Relaxed structures from a DFT study of interstitial O in HfO2 (P21/c)

They can include metastable forms, forms that only their symmetry keeps from distorting, and reference structures, such as a clean host or a free molecule. Many lattices were held, and may come from another functional. Learned potentials proposed many of the starting structures, and made any amorphous part.

A supercell with the defect (32 Hf and 65 O atoms, charge -2), relaxed in r2SCAN:
97
Lattice="1.7293 0 -10.4475 9.3624 0 5.2101 -5.1136 -10.3633 0.0068" pbc="T T T"
O -1.444 -8.436 -9.561
Hf 0.408 -2.352 -9.372
Hf -2.177 -10.307 -8.989
O -0.735 -5.973 -8.668
O 1.075 -3.833 -7.995
O 3.996 -1.543 -8.044
O 1.037 -9.015 -7.918
O 1.546 -6.513 -7.727
O 1.473 -1.322 -7.743
O -1.663 -9.509 -7.103
O 3.368 -4.295 -7.027
Hf -0.013 -5.364 -6.764
Hf 5.076 -5.377 -6.754
Hf 5.084 -0.298 -6.664
Hf -2.898 -8.026 -6.368
Hf 2.287 -2.716 -6.351
Hf 2.19 -8.002 -6.308
Hf 7.283 -2.812 -6.32
O -1.181 -6.91 -6.066
O 3.92 -6.925 -6.06
O 3.797 -1.521 -5.683
O 5.741 -9.132 -5.386
O 0.68 -3.89 -5.395
O 0.622 -9.122 -5.298
O 5.708 -3.896 -5.324
O 1.107 -6.444 -5.125
O 6.201 -6.397 -5.132
O 6.214 -1.281 -5.071
O 1.103 -1.229 -5.126
O -2.158 -8.672 -4.467
O 2.934 -8.647 -4.415
O 2.941 -3.456 -4.383
O 8.041 -3.448 -4.44
Hf -0.449 -2.363 -4.177
Hf -0.465 -7.562 -4.14
Hf 4.699 -7.616 -4.145
Hf 4.619 -2.321 -3.994
Hf -3.358 -10.131 -3.7
Hf 1.719 -10.139 -3.656
Hf 1.791 -4.99 -3.741
Hf 6.866 -4.942 -3.704
O 3.517 -6.079 -3.454
O -1.66 -6.065 -3.434
O 8.552 -0.873 -3.443
O 3.441 -0.817 -3.29
O 0.195 -3.864 -2.779
O 0.155 -9.018 -2.69
O 5.328 -9.041 -2.734
O 5.301 -3.866 -2.689
O 0.663 -6.529 -2.524
O 5.818 -6.522 -2.518
O 0.677 -1.344 -2.525
O 5.775 -1.313 -2.45
O 2.502 -9.479 -1.813
O -2.672 -9.437 -1.794
O 2.442 -4.471 -1.822
O 7.621 -4.296 -1.816
Hf 9.349 -0.201 -1.571
Hf -0.9 -5.41 -1.547
Hf 4.233 -5.425 -1.529
Hf 4.07 -0.229 -1.348
Hf 1.33 -2.878 -1.17
Hf 1.308 -7.992 -1.095
Hf 6.406 -2.793 -1.063
O 3.189 -2.076 -1.071
O -2.065 -6.904 -0.814
O 3.056 -6.93 -0.819
O 8.155 -1.717 -0.83
O -0.278 -3.939 -0.156
O 4.884 -9.097 -0.141
O -0.203 -9.047 -0.084
O 4.874 -3.97 -0.093
O 5.375 -6.461 0.089
O 0.243 -6.429 0.098
O 0.278 -1.314 0.075
O 5.41 -1.292 0.142
O 3.027 -0.325 0.55
O 2.054 -3.532 0.705
O 2.079 -8.651 0.808
O 7.208 -3.48 0.793
Hf 3.651 -2.287 1.049
Hf -1.346 -7.555 1.102
Hf 3.786 -7.557 1.066
Hf 0.86 -10.146 1.528
Hf 0.875 -4.967 1.496
Hf 5.974 -4.947 1.505
O 2.61 -6.042 1.795
O 7.72 -0.874 1.785
O 4.419 -9.025 2.463
O 4.43 -3.817 2.505
O 4.915 -6.499 2.709
O 4.884 -1.288 2.738
O 1.633 -9.505 3.415
O 6.742 -4.309 3.401
Hf 8.479 -0.225 3.672
Hf 5.535 -7.949 4.142
O 7.281 -1.71 4.396

A supercell with the defect (32 Hf and 65 O atoms, charge -2), relaxed in HSE06:
97
Lattice="1.7293 0 -10.4475 9.3624 0 5.2101 -5.1136 -10.3633 0.0068" pbc="T T T"
O -1.434 -8.441 -9.577
Hf 0.406 -2.351 -9.368
Hf -2.165 -10.3 -8.995
O -0.745 -5.988 -8.652
O 4.009 -1.511 -8.057
O 1.08 -3.841 -8
O 1.051 -9.01 -7.928
O 1.536 -6.509 -7.719
O 1.466 -1.337 -7.727
O -1.655 -9.5 -7.113
O 3.375 -4.283 -7.04
Hf -0.022 -5.368 -6.764
Hf 5.072 -5.377 -6.754
Hf 5.075 -0.302 -6.656
Hf -2.896 -8.029 -6.369
Hf 2.194 -8.002 -6.309
Hf 7.288 -2.813 -6.32
Hf 2.272 -2.733 -6.339
O -1.191 -6.9 -6.052
O 3.909 -6.908 -6.045
O 3.793 -1.538 -5.69
O 5.748 -9.122 -5.4
O 0.683 -3.894 -5.397
O 0.633 -9.121 -5.305
O 5.724 -3.899 -5.334
O 1.096 -6.447 -5.115
O 6.191 -6.399 -5.125
O 6.2 -1.282 -5.062
O 1.092 -1.233 -5.114
O -2.15 -8.684 -4.481
O 8.051 -3.462 -4.456
O 2.945 -8.664 -4.433
O 2.946 -3.472 -4.39
Hf -0.458 -2.36 -4.171
Hf -0.47 -7.561 -4.141
Hf 4.695 -7.617 -4.147
Hf 4.611 -2.322 -3.995
Hf -3.356 -10.129 -3.7
Hf 1.724 -10.139 -3.657
Hf 1.793 -4.995 -3.733
Hf 6.87 -4.941 -3.705
O -1.667 -6.075 -3.422
O 3.507 -6.096 -3.438
O 8.546 -0.886 -3.426
O 3.432 -0.828 -3.286
O 0.206 -3.862 -2.782
O 0.172 -9.013 -2.702
O 5.338 -9.043 -2.741
O 5.308 -3.868 -2.698
O 0.651 -6.526 -2.514
O 5.809 -6.523 -2.512
O 0.667 -1.34 -2.514
O 5.763 -1.314 -2.447
O 2.512 -9.468 -1.829
O -2.662 -9.423 -1.81
O 2.446 -4.465 -1.828
O 7.628 -4.282 -1.832
Hf 9.348 -0.204 -1.572
Hf -0.904 -5.408 -1.547
Hf 4.231 -5.428 -1.529
Hf 4.061 -0.234 -1.348
Hf 1.333 -2.88 -1.168
Hf 1.313 -7.995 -1.097
Hf 6.408 -2.792 -1.064
O 3.189 -2.081 -1.064
O -2.072 -6.886 -0.801
O 3.048 -6.92 -0.805
O 8.147 -1.703 -0.812
O -0.267 -3.939 -0.161
O 4.895 -9.099 -0.15
O -0.195 -9.05 -0.094
O 4.892 -3.976 -0.104
O 5.363 -6.466 0.098
O 0.235 -6.429 0.107
O 0.27 -1.309 0.086
O 5.403 -1.296 0.149
O 3.022 -0.324 0.528
O 2.056 -3.53 0.704
O 2.087 -8.666 0.79
O 7.216 -3.491 0.778
Hf 3.646 -2.277 1.048
Hf -1.345 -7.551 1.101
Hf 3.78 -7.557 1.065
Hf 0.862 -10.145 1.528
Hf 0.88 -4.965 1.497
Hf 5.977 -4.944 1.503
O 2.603 -6.053 1.806
O 7.71 -0.886 1.803
O 4.429 -9.025 2.452
O 4.441 -3.815 2.498
O 4.905 -6.495 2.717
O 4.878 -1.28 2.75
O 1.643 -9.487 3.398
O 6.752 -4.292 3.384
Hf 8.474 -0.223 3.673
Hf 5.541 -7.946 4.14
O 7.274 -1.694 4.415

A supercell with the defect (32 Hf and 65 O atoms, charge -2), relaxed in PBEsol:
97
Lattice="1.7293 0 -10.4475 9.3624 0 5.2101 -5.1136 -10.3633 0.0068" pbc="T T T"
O -1.442 -8.436 -9.563
Hf 0.41 -2.347 -9.372
Hf -2.176 -10.304 -8.99
O -0.736 -5.973 -8.666
O 1.075 -3.831 -7.992
O 3.992 -1.542 -8.046
O 1.039 -9.014 -7.914
O 1.546 -6.514 -7.728
O 1.476 -1.322 -7.748
O -1.661 -9.507 -7.103
O 3.371 -4.297 -7.031
Hf -0.012 -5.369 -6.762
Hf 5.079 -5.381 -6.754
Hf 5.087 -0.301 -6.667
Hf -2.9 -8.031 -6.367
Hf 2.284 -2.723 -6.353
Hf 2.189 -8.006 -6.307
Hf 7.282 -2.818 -6.32
O -1.183 -6.91 -6.063
O 3.92 -6.926 -6.058
O 3.796 -1.522 -5.686
O 5.742 -9.135 -5.382
O 0.682 -3.89 -5.393
O 0.622 -9.123 -5.296
O 5.711 -3.898 -5.321
O 1.107 -6.443 -5.126
O 6.201 -6.397 -5.132
O 6.213 -1.281 -5.071
O 1.103 -1.228 -5.13
O -2.156 -8.672 -4.467
O 2.936 -8.646 -4.415
O 2.947 -3.458 -4.389
O 8.044 -3.448 -4.44
Hf -0.448 -2.358 -4.176
Hf -0.463 -7.557 -4.14
Hf 4.702 -7.611 -4.144
Hf 4.623 -2.316 -3.996
Hf -3.362 -10.127 -3.7
Hf 1.718 -10.134 -3.657
Hf 1.79 -4.984 -3.742
Hf 6.864 -4.938 -3.704
O 3.515 -6.079 -3.452
O -1.662 -6.064 -3.433
O 8.549 -0.873 -3.442
O 3.439 -0.819 -3.291
O 0.195 -3.864 -2.778
O 0.154 -9.018 -2.687
O 5.329 -9.041 -2.732
O 5.301 -3.865 -2.687
O 0.663 -6.53 -2.525
O 5.817 -6.523 -2.52
O 0.676 -1.345 -2.529
O 5.773 -1.311 -2.449
O 2.504 -9.479 -1.814
O -2.671 -9.441 -1.794
O 2.444 -4.469 -1.823
O 7.622 -4.297 -1.816
Hf 9.352 -0.205 -1.571
Hf -0.897 -5.416 -1.546
Hf 4.235 -5.429 -1.529
Hf 4.075 -0.233 -1.349
Hf 1.325 -2.881 -1.17
Hf 1.307 -7.996 -1.096
Hf 6.403 -2.797 -1.064
O 3.184 -2.073 -1.067
O -2.067 -6.906 -0.813
O 3.053 -6.929 -0.817
O 8.154 -1.718 -0.83
O -0.278 -3.941 -0.153
O 4.884 -9.097 -0.139
O -0.204 -9.048 -0.082
O 4.871 -3.968 -0.092
O 5.374 -6.459 0.088
O 0.241 -6.429 0.097
O 0.277 -1.313 0.07
O 5.411 -1.291 0.141
O 3.03 -0.322 0.553
O 2.054 -3.531 0.705
O 2.08 -8.651 0.807
O 7.209 -3.48 0.792
Hf 3.651 -2.282 1.048
Hf -1.344 -7.551 1.103
Hf 3.787 -7.552 1.067
Hf 0.857 -10.142 1.527
Hf 0.872 -4.963 1.496
Hf 5.971 -4.942 1.506
O 2.608 -6.042 1.796
O 7.718 -0.872 1.785
O 4.419 -9.024 2.465
O 4.43 -3.817 2.508
O 4.915 -6.5 2.707
O 4.885 -1.291 2.737
O 1.635 -9.506 3.415
O 6.745 -4.31 3.4
Hf 8.481 -0.23 3.672
Hf 5.532 -7.954 4.142
O 7.278 -1.71 4.397

A supercell with the defect (32 Hf and 65 O atoms, charge -2), relaxed in RPBE:
97
Lattice="1.7293 0 -10.4475 9.3624 0 5.2101 -5.1136 -10.3633 0.0068" pbc="T T T"
O -1.468 -8.414 -9.526
Hf 0.408 -2.35 -9.376
Hf -2.192 -10.31 -8.985
O -0.71 -5.94 -8.702
O 1.068 -3.821 -7.988
O 3.976 -1.588 -8.027
O 1.021 -9.018 -7.906
O 1.479 -1.308 -7.76
O 1.562 -6.521 -7.738
O -1.675 -9.522 -7.088
O 3.35 -4.322 -6.998
Hf -0.004 -5.361 -6.765
Hf 5.079 -5.376 -6.755
Hf 5.094 -0.296 -6.677
Hf -2.899 -8.023 -6.366
Hf 2.304 -2.698 -6.363
Hf 2.189 -8.002 -6.307
Hf 7.278 -2.815 -6.319
O 3.944 -6.959 -6.091
O -1.161 -6.931 -6.093
O 3.797 -1.495 -5.671
O 5.733 -9.15 -5.363
O 0.674 -3.887 -5.391
O 0.609 -9.126 -5.291
O 5.685 -3.891 -5.314
O 1.123 -6.438 -5.137
O 6.214 -6.389 -5.14
O 6.232 -1.278 -5.083
O 1.115 -1.224 -5.141
O -2.172 -8.649 -4.444
O 2.913 -8.611 -4.381
O 2.928 -3.425 -4.362
O 8.019 -3.417 -4.409
Hf -0.441 -2.366 -4.183
Hf -0.459 -7.562 -4.142
Hf 4.702 -7.614 -4.143
Hf 4.627 -2.317 -3.991
Hf -3.362 -10.132 -3.698
Hf 1.714 -10.137 -3.657
Hf 1.791 -4.983 -3.748
Hf 6.864 -4.942 -3.703
O -1.644 -6.042 -3.46
O 3.539 -6.044 -3.487
O 8.566 -0.84 -3.477
O 3.457 -0.794 -3.297
O 0.178 -3.865 -2.774
O 0.131 -9.019 -2.677
O 5.313 -9.036 -2.724
O 5.293 -3.863 -2.677
O 0.681 -6.534 -2.537
O 5.831 -6.523 -2.526
O 0.692 -1.349 -2.539
O 5.792 -1.312 -2.455
O -2.694 -9.465 -1.767
O 2.48 -9.506 -1.783
O 2.426 -4.494 -1.803
O 7.607 -4.326 -1.786
Hf 9.347 -0.197 -1.57
Hf -0.897 -5.414 -1.548
Hf 4.236 -5.421 -1.53
Hf 4.08 -0.225 -1.348
Hf 1.328 -2.878 -1.172
Hf 1.306 -7.987 -1.096
Hf 6.404 -2.796 -1.061
O 3.199 -2.081 -1.086
O 8.171 -1.745 -0.862
O 3.077 -6.957 -0.848
O -2.049 -6.942 -0.84
O 4.87 -9.098 -0.13
O -0.209 -9.045 -0.075
O 4.855 -3.968 -0.08
O -0.295 -3.941 -0.148
O 5.394 -6.456 0.08
O 0.254 -6.426 0.087
O 0.291 -1.318 0.061
O 5.424 -1.286 0.135
O 3.031 -0.321 0.581
O 2.051 -3.533 0.707
O 2.063 -8.62 0.84
O 7.193 -3.456 0.822
Hf -1.35 -7.561 1.103
Hf 3.791 -7.555 1.067
Hf 3.654 -2.295 1.051
Hf 0.861 -10.146 1.528
Hf 0.868 -4.968 1.494
Hf 5.971 -4.949 1.508
O 2.626 -6.018 1.77
O 7.74 -0.846 1.752
O 4.403 -9.023 2.476
O 4.416 -3.818 2.514
O 4.93 -6.507 2.7
O 4.897 -1.3 2.725
O 1.614 -9.539 3.449
O 6.721 -4.344 3.435
Hf 8.484 -0.23 3.669
Hf 5.528 -7.953 4.145
O 7.298 -1.743 4.361
